Relaxed structures: Au4In3Sb3

Films of Au4In3Sb3 with (11-20) faces were cut to different thicknesses. Each has the bulk's composition, and bare surfaces. Indices refer to the conventional cell of the ordered crystal (P3m1). The in-plane lattice was held at the bulk's, and all atoms relaxed.

The (11-20) surface of Au4In3Sb3 (P3m1), 4.6 Å film, relaxed in PBEsol:
20
Lattice="13.1537 0 0 0 7.8914 0 0 0 15.278" pbc="T T F"
In 2.645 4.274 6.013
In 9.29 0.915 6.209
In 7.482 3.879 6.191
Sb 5.973 6.534 6.346
Au 6.549 1.27 6.63
Sb 1.211 1.684 6.589
Sb 11.279 6.064 6.564
Au 10.15 3.55 6.697
Au 12.956 3.902 7.184
Au 3.734 2.122 7.532
Au 3.734 6.068 7.746
Au 12.956 7.848 8.094
Au 6.549 5.216 8.648
Au 10.15 7.495 8.581
Sb 11.279 2.118 8.714
Sb 1.211 5.63 8.689
Sb 5.973 2.589 8.932
In 9.29 4.861 9.069
In 7.482 7.825 9.087
In 2.645 0.329 9.265

The (11-20) surface of Au4In3Sb3 (P3m1), 9.1 Å film, relaxed in PBEsol:
40
Lattice="13.1537 0 0 0 7.8914 0 0 0 19.8339" pbc="T T F"
In 2.735 4.266 6.186
In 9.344 0.98 6.329
In 7.336 3.852 6.333
Sb 0.963 1.539 6.376
Sb 11.197 6.181 6.535
Sb 5.607 6.396 6.518
Au 10.093 3.653 6.568
Au 6.426 1.175 6.694
Au 3.607 1.722 6.844
Au 13.051 4.003 6.8
Au 3.787 5.475 8.484
Sb 11.498 2.357 8.634
Sb 0.96 5.593 8.715
Au 0.223 0.327 8.761
Sb 5.323 2.797 8.764
In 9.378 5.083 8.833
In 7.68 7.81 8.771
Au 6.615 5.279 8.912
Au 10.528 7.612 8.864
In 3.033 0.184 9.021
In 3.033 4.129 10.812
Au 6.615 1.333 10.922
In 9.378 1.137 11.001
Au 10.528 3.667 10.97
Sb 0.96 1.647 11.119
In 7.68 3.865 11.063
Au 0.223 4.272 11.073
Sb 5.323 6.743 11.07
Sb 11.498 6.302 11.2
Au 3.787 1.529 11.35
Au 13.051 0.058 13.034
Au 3.607 5.668 12.99
Au 6.426 5.121 13.14
Sb 11.197 2.235 13.299
Sb 5.607 2.45 13.316
Au 10.093 7.598 13.266
In 9.344 4.926 13.505
Sb 0.963 5.485 13.458
In 7.336 7.798 13.501
In 2.735 0.32 13.648
